Relaxed structures from a DFT study of the ligand transfer F* + Si(CH3)4 → CH3* + SiF(CH3)3, which hands CH3 to the added Hf atom (originally bonded to 6 F) on HfF4(100) with one added HfF4 unit

They can include metastable forms and reference structures, such as a clean host or a free molecule. Learned potentials proposed many of the starting structures, and made any amorphous part.

A slab (C4F132H12Hf33Si), relaxed in r2SCAN+rVV10 with the first 54 atoms held:
182
Lattice="12.5099 0 0 -3.1301 12.1119 0 0 0 32.5" pbc="T T F"
F 6.862 3.337 6
F -0.847 4.198 6.009
F -0.958 9.393 6
F 3.844 10.254 6.009
F 12.185 1.041 6.611
F 3.534 3.062 6.595
F 4.365 7.097 6.611
F 8.224 9.118 6.595
F 9.27 5.714 6.898
F 1.45 11.769 6.898
F 7.005 0.626 7.086
F -0.815 6.682 7.086
F 9.272 3.13 7.294
F 1.452 9.186 7.294
Hf 7.364 2.529 7.61
Hf 10.753 4.718 7.566
Hf -0.456 8.585 7.61
Hf 2.933 10.774 7.566
F 1.586 2.205 8.095
F 6.276 8.261 8.095
F 4.196 5.037 8.199
F 8.885 11.093 8.199
F 5.468 2.561 8.308
F 10.158 8.617 8.308
F 11.482 2.902 8.389
F 3.661 8.958 8.389
Hf -0.117 1.059 8.47
Hf 3.429 3.119 8.461
Hf 4.573 7.115 8.47
Hf 8.118 9.175 8.461
F 7.421 4.031 8.985
F -0.319 5.206 9.028
F -0.399 10.087 8.985
F 4.371 11.262 9.028
F 1.973 4.347 9.243
F 6.662 10.404 9.243
F 10.512 0.708 9.254
F 3.602 1.217 9.28
F 8.157 1.512 9.276
F 6.129 6.044 9.302
F 2.691 6.764 9.254
F 8.292 7.274 9.28
F 0.337 7.568 9.277
F -1.691 12.1 9.302
F 9.638 5.04 9.384
F 1.818 11.096 9.384
F 0.243 1.979 10.409
F 4.248 3.604 10.396
Hf 7.881 5.522 10.368
Hf 1.084 5.927 10.354
F 4.932 8.034 10.41
F 8.938 9.661 10.396
Hf 0.06 11.578 10.368
Hf 5.774 11.983 10.354
F 7.169 0.328 11.413
F 6.288 4.593 11.42
F 2.769 5.386 11.43
F -0.662 6.399 11.404
F 0.867 9.909 11.37
F -1.516 10.65 11.422
F 7.441 11.436 11.421
F 4.66 0.381 11.507
F 2.288 0.936 11.506
F 9.457 1.514 11.522
F 8.678 3.915 11.465
F 0.604 4.206 11.47
F 9.355 6.435 11.511
F 6.975 6.972 11.521
F 1.624 7.548 11.54
F 5.28 10.254 11.451
F -0.023 0.388 12.27
Hf 0.913 2.273 12.333
Hf 4.385 4.419 12.32
F 4.693 6.431 12.331
Hf 5.605 8.326 12.335
Hf 9.069 10.482 12.299
F 2.796 3.076 12.392
F 7.473 9.127 12.354
F 5.201 2.571 12.726
F 3.612 8.593 12.746
F 9.86 8.628 12.742
F 11.439 2.579 12.766
F 2.596 10.793 12.95
Hf 5.98 0.7 13.117
F 7.566 2.049 13.119
Hf 9.428 2.866 13.132
F 10.336 4.759 13.133
Hf 10.652 6.772 13.127
Hf 1.61 8.952 13.077
F -0.268 8.159 13.162
F -0.124 5.77 13.817
F 0.317 10.416 13.75
F 5.662 4.758 13.945
F 5.597 9.677 13.934
F -2.174 10.85 13.908
F 4.087 0.573 13.987
F 9.728 0.959 14.032
F 1.543 1.151 13.97
F 0.969 3.579 14
F 8.047 4.194 13.975
F 3.155 4.92 14.027
F 8.665 6.583 13.968
F 6.265 7.273 14.041
F 7.861 10.943 13.962
F 4.467 11.826 14.005
F 1.916 7.135 14.094
F 2.393 9.433 15.032
Hf -0.656 11.718 15.023
F 6.144 1.407 15.089
F 10.083 3.166 15.064
Hf 1.4 5.311 15.082
Hf 7.15 5.684 15.084
F -1.77 7.341 15.061
Hf 6.159 11.303 15.104
F -0.902 9.718 15.697
F 2.818 1.375 16.048
F -0.258 4.398 16.059
F 6.986 9.7 16.073
F 6.711 3.866 16.181
F 8.84 5.162 16.185
F 5.389 6.027 16.178
F 0.413 6.758 16.15
F 4.488 10.418 16.175
F 1.05 11.3 16.174
F 8.406 0.692 16.273
F 2.182 3.867 16.391
F 2.789 6.296 16.398
F 7.538 7.231 16.408
F -2.187 11.876 16.398
F 7.646 12.077 16.377
Hf 2.576 10.188 16.945
Hf 6.959 1.975 16.982
Hf 10.438 4.106 16.977
Hf -0.944 8.091 17.04
F 11.378 2.232 17.128
F 4.921 2.329 17.123
F 1.097 8.831 17.08
F 9.583 8.498 17.157
F 8.759 2.898 17.296
F 10.777 6.102 17.297
F 6.243 0 17.403
F 3.601 8.506 17.592
Hf 3.04 2.568 17.799
Hf 4.195 6.524 17.832
Hf 12.107 0.449 17.922
Hf 7.58 8.728 17.903
F 1.104 1.913 18.025
F 4.075 4.521 17.973
F -0.947 9.968 18.082
F 8.587 10.552 18.162
F 3.362 0.585 18.308
F 5.974 7.262 18.342
F 6.128 9.802 18.541
H 0.44 4.101 18.742
F 6.831 2.123 18.849
F -0.46 7.633 18.809
F 1.677 10.51 18.816
F 10.495 4.014 18.852
H 0.77 5.843 18.896
F 10.927 0.785 19.334
H 2.05 4.673 19.276
C 0.976 4.859 19.315
F -2.078 11.906 19.352
F 8.306 7.992 19.475
F 3.52 6.622 19.577
F 3.203 2.75 19.663
Hf -0.191 11.102 19.656
F -0.55 9.685 20.836
F 3.595 0.148 20.99
H -0.516 2.491 20.978
H 10.569 5.241 20.972
Si 0.493 4.752 21.149
H -1.008 6.727 21.173
H 1.222 2.385 21.335
C -1.087 5.684 21.486
C 0.302 2.935 21.552
H 2.014 6.56 21.903
H 2.833 4.998 21.955
C 1.883 5.503 22.146
H 0.073 2.786 22.61
H -1.299 5.673 22.558
H 1.674 5.432 23.216

A slab (C4F132H12Hf33Si), relaxed in r2SCAN+rVV10 with the first 54 atoms held:
182
Lattice="12.5099 0 0 -3.1301 12.1119 0 0 0 32.5" pbc="T T F"
F 6.862 3.337 6
F -0.847 4.198 6.009
F -0.958 9.393 6
F 3.844 10.254 6.009
F 12.185 1.041 6.611
F 3.534 3.062 6.595
F 4.365 7.097 6.611
F 8.224 9.118 6.595
F 9.27 5.714 6.898
F 1.45 11.769 6.898
F 7.005 0.626 7.086
F -0.815 6.682 7.086
F 9.272 3.13 7.294
F 1.452 9.186 7.294
Hf 7.364 2.529 7.61
Hf 10.753 4.718 7.566
Hf -0.456 8.585 7.61
Hf 2.933 10.774 7.566
F 1.586 2.205 8.095
F 6.276 8.261 8.095
F 4.196 5.037 8.199
F 8.885 11.093 8.199
F 5.468 2.561 8.308
F 10.158 8.617 8.308
F 11.482 2.902 8.389
F 3.661 8.958 8.389
Hf -0.117 1.059 8.47
Hf 3.429 3.119 8.461
Hf 4.573 7.115 8.47
Hf 8.118 9.175 8.461
F 7.421 4.031 8.985
F -0.319 5.206 9.028
F -0.399 10.087 8.985
F 4.371 11.262 9.028
F 1.973 4.347 9.243
F 6.662 10.404 9.243
F 10.512 0.708 9.254
F 3.602 1.217 9.28
F 8.157 1.512 9.276
F 6.129 6.044 9.302
F 2.691 6.764 9.254
F 8.292 7.274 9.28
F 0.337 7.568 9.277
F -1.691 12.1 9.302
F 9.638 5.04 9.384
F 1.818 11.096 9.384
F 0.243 1.979 10.409
F 4.248 3.604 10.396
Hf 7.881 5.522 10.368
Hf 1.084 5.927 10.354
F 4.932 8.034 10.41
F 8.938 9.661 10.396
Hf 0.06 11.578 10.368
Hf 5.774 11.983 10.354
F 7.172 0.333 11.419
F 6.29 4.59 11.419
F 2.769 5.385 11.432
F -0.666 6.398 11.398
F 0.863 9.91 11.368
F -1.518 10.652 11.422
F 7.441 11.437 11.422
F 4.658 0.384 11.51
F 2.286 0.935 11.506
F 9.457 1.516 11.521
F 8.683 3.913 11.46
F 0.605 4.204 11.472
F 9.351 6.431 11.518
F 6.974 6.97 11.521
F 1.627 7.548 11.537
F 5.279 10.254 11.45
F -0.025 0.388 12.276
Hf 0.913 2.27 12.334
Hf 4.389 4.418 12.318
F 4.694 6.43 12.33
Hf 5.606 8.325 12.334
F 7.473 9.126 12.348
Hf 9.068 10.482 12.299
F 2.797 3.074 12.392
F 5.201 2.57 12.731
F 3.613 8.591 12.744
F 9.86 8.628 12.738
F 11.439 2.581 12.774
F 2.598 10.795 12.931
Hf 5.98 0.701 13.124
F 7.566 2.05 13.133
Hf 9.425 2.867 13.131
F 10.34 4.76 13.145
Hf 10.653 6.776 13.128
F -0.266 8.162 13.147
Hf 1.614 8.956 13.071
F -0.111 5.772 13.791
F 0.322 10.407 13.762
F 8.04 4.217 13.948
F 5.658 4.76 13.948
F 5.594 9.676 13.932
F -2.17 10.842 13.908
F 4.091 0.564 13.995
F 9.73 0.946 14.019
F 1.549 1.147 13.972
F 0.975 3.572 14.003
F 3.154 4.919 14.023
F 8.676 6.6 13.985
F 6.27 7.274 14.04
F 7.863 10.927 13.966
F 4.458 11.823 14.016
F 1.915 7.147 14.095
F 2.411 9.461 15.02
Hf -0.656 11.707 15.027
F 6.142 1.405 15.103
F 10.035 3.156 15.069
Hf 1.398 5.316 15.059
Hf 7.154 5.686 15.087
F -1.741 7.344 15.057
Hf 6.157 11.298 15.105
F -0.9 9.722 15.726
F -0.276 4.393 16.032
F 2.823 1.365 16.059
F 6.968 9.685 16.082
F 6.725 3.851 16.171
F 8.832 5.156 16.189
F 5.396 6.018 16.178
F 0.422 6.728 16.158
F 4.498 10.434 16.186
F 1.038 11.309 16.203
F 8.424 0.719 16.271
F 2.149 3.894 16.416
F 2.808 6.301 16.359
F 7.536 7.231 16.427
F -2.183 11.861 16.397
F 7.646 12.048 16.368
Hf 2.578 10.191 16.943
Hf 6.969 1.977 16.998
Hf 10.444 4.1 16.981
F 1.116 8.816 17.04
F 11.334 2.2 17.055
Hf -0.921 8.068 17.062
F 4.934 2.33 17.156
F 9.608 8.505 17.176
F 10.758 6.107 17.285
F 6.251 0.002 17.407
F 8.763 2.927 17.377
F 3.612 8.517 17.586
Hf 3.028 2.595 17.778
Hf 4.179 6.527 17.822
Hf 12.105 0.466 17.895
F 1.068 1.948 17.923
F 4.082 4.516 17.948
Hf 7.599 8.729 17.915
F -0.894 9.92 18.136
F 8.598 10.558 18.161
F 3.376 0.681 18.412
F 5.936 7.264 18.368
F 6.154 9.795 18.579
F 10.729 4.01 18.832
F -0.357 7.544 18.787
F 1.659 10.498 18.797
F 6.834 2.105 18.867
F 10.968 0.835 19.335
F -2.047 11.948 19.291
F 8.31 7.871 19.428
F 3.295 6.548 19.471
F 2.79 3.009 19.594
Hf -0.188 11.121 19.677
H 7.79 10.846 20.695
F -0.749 9.815 20.903
F 3.878 0.031 20.957
H 9.139 9.822 21.235
H 0.382 1.151 21.483
C 8.235 10.346 21.557
H 7.525 9.587 21.897
H 1.547 0.057 22.266
H 9.9 1.05 22.346
C 0.613 0.611 22.404
Si 8.595 11.583 22.919
C 10.19 0.491 23.239
H 0.81 1.361 23.175
H 6.215 11.971 23.523
H 10.348 1.212 24.045
H -2.527 10.042 24.282
C 9.104 10.664 24.468
H 8.304 10.009 24.821
H 9.351 11.353 25.279

A slab (C4F132H12Hf33Si), relaxed in r2SCAN+rVV10 with the first 54 atoms held:
182
Lattice="12.5099 0 0 -3.1301 12.1119 0 0 0 32.5" pbc="T T F"
F 6.862 3.337 6
F -0.847 4.198 6.009
F -0.958 9.393 6
F 3.844 10.254 6.009
F 12.185 1.041 6.611
F 3.534 3.062 6.595
F 4.365 7.097 6.611
F 8.224 9.118 6.595
F 9.27 5.714 6.898
F 1.45 11.769 6.898
F 7.005 0.626 7.086
F -0.815 6.682 7.086
F 9.272 3.13 7.294
F 1.452 9.186 7.294
Hf 7.364 2.529 7.61
Hf 10.753 4.718 7.566
Hf -0.456 8.585 7.61
Hf 2.933 10.774 7.566
F 1.586 2.205 8.095
F 6.276 8.261 8.095
F 4.196 5.037 8.199
F 8.885 11.093 8.199
F 5.468 2.561 8.308
F 10.158 8.617 8.308
F 11.482 2.902 8.389
F 3.661 8.958 8.389
Hf -0.117 1.059 8.47
Hf 3.429 3.119 8.461
Hf 4.573 7.115 8.47
Hf 8.118 9.175 8.461
F 7.421 4.031 8.985
F -0.319 5.206 9.028
F -0.399 10.087 8.985
F 4.371 11.262 9.028
F 1.973 4.347 9.243
F 6.662 10.404 9.243
F 10.512 0.708 9.254
F 3.602 1.217 9.28
F 8.157 1.512 9.276
F 6.129 6.044 9.302
F 2.691 6.764 9.254
F 8.292 7.274 9.28
F 0.337 7.568 9.277
F -1.691 12.1 9.302
F 9.638 5.04 9.384
F 1.818 11.096 9.384
F 0.243 1.979 10.409
F 4.248 3.604 10.396
Hf 7.881 5.522 10.368
Hf 1.084 5.927 10.354
F 4.932 8.034 10.41
F 8.938 9.661 10.396
Hf 0.06 11.578 10.368
Hf 5.774 11.983 10.354
F 7.17 0.33 11.414
F 6.288 4.592 11.42
F 2.768 5.385 11.433
F -0.663 6.399 11.403
F 0.867 9.908 11.368
F -1.515 10.651 11.422
F 7.44 11.436 11.42
F 4.66 0.381 11.508
F 2.288 0.938 11.504
F 9.457 1.515 11.522
F 8.68 3.914 11.463
F 0.604 4.205 11.472
F 9.354 6.434 11.512
F 6.974 6.97 11.522
F 1.625 7.547 11.54
F 5.279 10.254 11.45
F -0.024 0.387 12.268
Hf 0.912 2.273 12.334
Hf 4.387 4.419 12.32
F 4.692 6.43 12.331
Hf 5.605 8.325 12.335
Hf 9.068 10.482 12.297
F 2.796 3.077 12.396
F 7.473 9.125 12.351
F 5.201 2.57 12.728
F 3.612 8.591 12.746
F 9.861 8.628 12.739
F 11.439 2.58 12.77
F 2.598 10.793 12.945
Hf 5.98 0.7 13.119
F 7.566 2.05 13.125
Hf 9.427 2.868 13.132
F 10.338 4.76 13.134
Hf 10.652 6.773 13.128
Hf 1.611 8.953 13.075
F -0.267 8.158 13.161
F 0.317 10.413 13.749
F -0.119 5.769 13.81
F 5.66 4.759 13.947
F 5.596 9.677 13.931
F -2.176 10.846 13.908
F 4.089 0.568 13.987
F 9.729 0.958 14.027
F 1.544 1.146 13.966
F 0.971 3.576 14.007
F 8.046 4.205 13.963
F 3.155 4.917 14.034
F 8.666 6.591 13.97
F 6.261 7.273 14.043
F 7.86 10.94 13.956
F 4.467 11.825 14.006
F 1.918 7.138 14.096
F 2.395 9.44 15.031
Hf -0.657 11.711 15.021
F 6.145 1.402 15.094
F 10.067 3.168 15.065
Hf 1.398 5.316 15.077
Hf 7.153 5.685 15.085
F -1.763 7.333 15.061
Hf 6.161 11.303 15.102
F -0.902 9.716 15.699
F 2.82 1.377 16.036
F -0.262 4.403 16.064
F 6.985 9.696 16.064
F 6.723 3.857 16.171
F 8.839 5.163 16.189
F 5.395 6.013 16.19
F 0.415 6.753 16.155
F 4.489 10.42 16.176
F 1.046 11.303 16.18
F 8.415 0.696 16.274
F 2.152 3.882 16.418
F 2.79 6.3 16.399
F 7.538 7.233 16.409
F -2.182 11.881 16.396
F 7.655 12.07 16.361
Hf 2.577 10.19 16.945
Hf 6.967 1.973 16.986
Hf 10.438 4.105 16.984
F 11.363 2.226 17.1
F 4.932 2.34 17.124
Hf -0.938 8.086 17.05
F 1.101 8.832 17.075
F 9.589 8.493 17.158
F 8.759 2.905 17.32
F 10.776 6.101 17.307
F 6.246 0.001 17.403
F 3.598 8.509 17.602
Hf 3.041 2.569 17.774
Hf 4.196 6.527 17.836
Hf 12.103 0.462 17.913
Hf 7.586 8.737 17.899
F 1.087 1.948 17.998
F 4.043 4.524 17.966
F -0.939 9.973 18.084
F 8.6 10.554 18.146
F 3.374 0.614 18.321
F 5.971 7.273 18.343
F 6.136 9.815 18.534
F -0.45 7.634 18.811
F 1.672 10.517 18.814
F 6.826 2.118 18.852
F 10.543 3.999 18.854
F 10.875 0.756 19.29
F -2.074 11.923 19.328
H 1.299 4.642 19.39
F 8.303 8.004 19.475
F 3.038 2.848 19.63
F 3.518 6.593 19.578
Hf -0.194 11.112 19.657
H -0.301 5.276 19.82
C 0.727 5.171 20.163
H 1.145 6.173 20.259
H 1.084 1.956 20.927
F -0.574 9.721 20.853
F 3.6 0.179 20.97
H 11.869 2.376 21.015
C 0.321 2.458 21.526
Si 0.782 4.253 21.803
H 3.24 3.909 21.921
H 0.24 1.916 22.471
C 2.488 4.377 22.559
H 11.021 4.916 22.559
H 2.775 5.421 22.709
C -0.474 5.038 22.946
H -0.293 6.109 23.062
H 2.523 3.881 23.531
H -0.44 4.586 23.94

A slab (CF131H3Hf33), relaxed in r2SCAN+rVV10 with the first 54 atoms held:
168
Lattice="12.5099 0 0 -3.1301 12.1119 0 0 0 32.5" pbc="T T F"
F 6.862 3.337 6
F -0.847 4.198 6.009
F -0.958 9.393 6
F 3.844 10.254 6.009
F 12.185 1.041 6.611
F 3.534 3.062 6.595
F 4.365 7.097 6.611
F 8.224 9.118 6.595
F 9.27 5.714 6.898
F 1.45 11.769 6.898
F 7.005 0.626 7.086
F -0.815 6.682 7.086
F 9.272 3.13 7.294
F 1.452 9.186 7.294
Hf 7.364 2.529 7.61
Hf 10.753 4.718 7.566
Hf -0.456 8.585 7.61
Hf 2.933 10.774 7.566
F 1.586 2.205 8.095
F 6.276 8.261 8.095
F 4.196 5.037 8.199
F 8.885 11.093 8.199
F 5.468 2.561 8.308
F 10.158 8.617 8.308
F 11.482 2.902 8.389
F 3.661 8.958 8.389
Hf -0.117 1.059 8.47
Hf 3.429 3.119 8.461
Hf 4.573 7.115 8.47
Hf 8.118 9.175 8.461
F 7.421 4.031 8.985
F -0.319 5.206 9.028
F -0.399 10.087 8.985
F 4.371 11.262 9.028
F 1.973 4.347 9.243
F 6.662 10.404 9.243
F 10.512 0.708 9.254
F 3.602 1.217 9.28
F 8.157 1.512 9.276
F 6.129 6.044 9.302
F 2.691 6.764 9.254
F 8.292 7.274 9.28
F 0.337 7.568 9.277
F -1.691 12.1 9.302
F 9.638 5.04 9.384
F 1.818 11.096 9.384
F 0.243 1.979 10.409
F 4.248 3.604 10.396
Hf 7.881 5.522 10.368
Hf 1.084 5.927 10.354
F 4.932 8.034 10.41
F 8.938 9.661 10.396
Hf 0.06 11.578 10.368
Hf 5.774 11.983 10.354
F 7.169 0.328 11.417
F 6.29 4.591 11.42
F 2.768 5.388 11.434
F -0.664 6.391 11.402
F 0.86 9.923 11.39
F 5.281 10.255 11.448
F -1.519 10.653 11.419
F 7.444 11.44 11.422
F 4.661 0.384 11.506
F 2.287 0.934 11.509
F 9.455 1.518 11.514
F 8.685 3.912 11.455
F 0.607 4.203 11.473
F 9.351 6.427 11.522
F 6.974 6.971 11.52
F 1.628 7.555 11.53
F -0.02 0.387 12.284
Hf 0.913 2.27 12.336
Hf 4.387 4.42 12.319
F 4.692 6.433 12.333
Hf 5.607 8.327 12.332
F 7.474 9.127 12.348
Hf 9.07 10.481 12.299
F 2.794 3.076 12.39
F 5.196 2.57 12.731
F 3.615 8.598 12.744
F 9.863 8.626 12.727
F 11.438 2.583 12.766
F 2.584 10.794 12.962
Hf 5.976 0.7 13.119
F 7.564 2.052 13.125
Hf 9.424 2.867 13.125
F 10.339 4.76 13.149
Hf 10.654 6.776 13.133
F -0.263 8.153 13.136
Hf 1.615 8.947 13.081
F -0.121 5.771 13.81
F 0.322 10.367 13.821
F 8.041 4.222 13.935
F 5.657 4.763 13.944
F 5.598 9.681 13.926
F -2.156 10.828 13.906
F 4.076 0.554 13.987
F 9.737 0.944 14
F 1.549 1.152 13.983
F 0.97 3.573 14.004
F 3.156 4.908 14.029
F 8.684 6.606 13.992
F 6.275 7.28 14.035
F 7.873 10.929 13.966
F 4.464 11.827 13.999
F 1.925 7.127 14.078
F 2.405 9.422 15.045
Hf -0.663 11.709 15.039
F 6.136 1.408 15.083
F 10.037 3.144 15.067
Hf 1.401 5.311 15.068
Hf 7.153 5.689 15.08
F -1.738 7.389 15.056
Hf 6.159 11.308 15.096
F -0.919 9.763 15.828
F 2.814 1.328 16.109
F -0.265 4.405 16.05
F 0.432 6.765 16.133
F 6.977 9.69 16.066
F 8.415 0.742 16.237
F 6.733 3.869 16.153
F 8.833 5.146 16.175
F 5.39 6.036 16.168
F 4.499 10.444 16.172
F 1.052 11.317 16.201
F 2.16 3.879 16.416
F 2.8 6.293 16.371
F 7.531 7.222 16.431
F -2.224 11.866 16.374
F 7.626 12.069 16.368
Hf 2.586 10.203 16.945
Hf 6.955 1.992 16.977
Hf 10.44 4.089 16.977
F 11.364 2.215 17.077
F 4.927 2.386 17.069
Hf -0.93 8.047 17.086
F 1.095 8.859 17.112
F 10.745 6.097 17.248
F 9.59 8.456 17.217
F 6.269 0.023 17.381
F 8.755 2.922 17.379
F 3.615 8.519 17.575
Hf 3.046 2.601 17.807
Hf 4.18 6.529 17.824
Hf 12.099 0.452 17.905
Hf 7.565 8.728 17.906
F 1.104 1.898 17.964
F 4.108 4.527 17.957
F 8.548 10.547 18.141
F -0.984 9.806 18.302
F 5.95 7.239 18.384
F 3.564 0.762 18.494
F 6.09 9.783 18.525
F 6.774 2.141 18.843
F 10.688 4.034 18.834
F -0.309 7.404 18.753
F 1.703 10.598 18.796
F 10.936 0.802 19.328
F -2.089 11.856 19.252
F 3.295 6.568 19.473
F 8.262 8.035 19.513
F 2.752 3.113 19.587
Hf -0.169 11.124 19.676
H 0.282 8.568 20.72
F 3.021 0.293 21.056
C 0.063 9.551 21.143
H -0.886 9.467 21.693
H 0.825 9.797 21.89
